Relaxed crystal structures

MgAl2GeN4 (I-42m), relaxed in r2SCAN+rVV10:
{"group": "I-42m", "cell": {"a": 4.496, "c": 8.701}, "sites": [["Mg", "2a", 0, 0, 0], ["Al", "4d", 0, 0.5, 0.25], ["Ge", "2b", 0, 0, 0.5], ["N", "8i", 0.232, 0.232, 0.3687]]}

MgAl2GeN4 (Pmn21), relaxed in r2SCAN+rVV10:
{"group": "Pmn2_1", "cell": {"a": 6.382, "b": 5.437, "c": 5.07}, "sites": [["Al", "4b", 0.2509, 0.3344, 0], ["Mg", "2a", 0, 0.8341, -0.0076], ["Ge", "2a", 0, 0.1758, 0.5017], ["N", "4b", 0.2315, 0.3415, 0.3717], ["N", "2a", 0, 0.197, 0.8695], ["N", "2a", 0, 0.8423, 0.4088]]}
